Relaxed structures: F-43m CuBr(110) on Fd-3m Ge(110)

1 cell of CuBr(110) on 1 of Ge(110), with [1-10] along [1-10]; the film is strained by +0.6% and +0.6% in the plane and −0.8% along its normal. The learned potential PET-MAD placed the film on the substrate, for up to three pairs of terminations. DFT then relaxed up to 6 Å on each side of the interface, with the rest of the substrate held and the rest of the film rigid, and the same atoms of each slab alone.

The interface (12 Br, 12 Cu, 22 Ge and 2 H atoms), relaxed in r2SCAN+rVV10:
48
Lattice="4.0008 0 0 0 5.658 0 0 0 60.48" pbc="T T F"
H 0.011 1.942 7.646
H 2.002 5.136 7.643
Ge 0.004 2.852 8.889
Ge 2.004 4.229 8.888
Ge 2.004 0.001 10.86
Ge 0.004 1.418 10.86
Ge 0.002 2.829 12.862
Ge 2.003 4.246 12.862
Ge 2 0 14.863
Ge 0 1.415 14.863
Ge 0 2.829 16.863
Ge 2 4.244 16.863
Ge 2 0 18.864
Ge 0 1.415 18.864
Ge 0 2.829 20.864
Ge 2 4.244 20.864
Ge 2 0 22.864
Ge 0 1.415 22.864
Ge 0 2.828 24.87
Ge 2.001 4.246 24.874
Ge 2 0.037 26.876
Ge 0 1.457 26.897
Ge 2.001 4.019 28.663
Ge 0 2.659 29.057
Cu 3.993 1.239 30.845
Br 1.997 5.341 31.014
Cu 2 3.822 32.918
Br 0 2.424 33.033
Br 1.999 5.24 34.94
Cu 3.998 0.968 34.99
Br 0.003 2.435 36.932
Cu 2.005 3.828 36.932
Cu 0.005 0.999 38.904
Br 2.003 5.264 38.905
Br 0.003 2.435 40.878
Cu 2.005 3.828 40.877
Cu 0.005 0.999 42.85
Br 2.003 5.264 42.851
Br 0.003 2.435 44.824
Cu 2.005 3.828 44.823
Cu 0.005 0.999 46.796
Br 2.003 5.264 46.797
Br 0.007 2.603 48.62
Cu 2.01 3.96 49.019
Br 2.013 5.641 50.711
Cu 0.015 1.578 50.805
Cu 2.021 3.322 51.568
Br 0.019 2.801 52.822

The strained slab of F-43m CuBr(110) alone (12 Br and 12 Cu atoms), relaxed in r2SCAN+rVV10:
24
Lattice="4.0008 0 0 0 5.658 0 0 0 35.84" pbc="T T F"
Br 2.03 5.642 6.962
Cu 0.035 0.538 8.199
Cu 1.908 4.435 8.983
Br 3.947 2.836 9.081
Cu 0.025 1.139 10.754
Br 2.011 5.451 11.167
Br 0.004 2.451 12.988
Cu 2.007 3.844 12.987
Cu 0.006 1.015 14.96
Br 2.005 5.28 14.961
Br 0.004 2.451 16.934
Cu 2.007 3.844 16.933
Cu 0.006 1.015 18.906
Br 2.005 5.28 18.907
Br 0.004 2.451 20.88
Cu 2.007 3.844 20.879
Cu 0.006 1.015 22.852
Br 2.005 5.28 22.853
Br 0.009 2.618 24.676
Cu 2.012 3.975 25.075
Br 2.015 5.656 26.767
Cu 0.017 1.593 26.861
Cu 2.022 3.337 27.624
Br 0.021 2.817 28.878
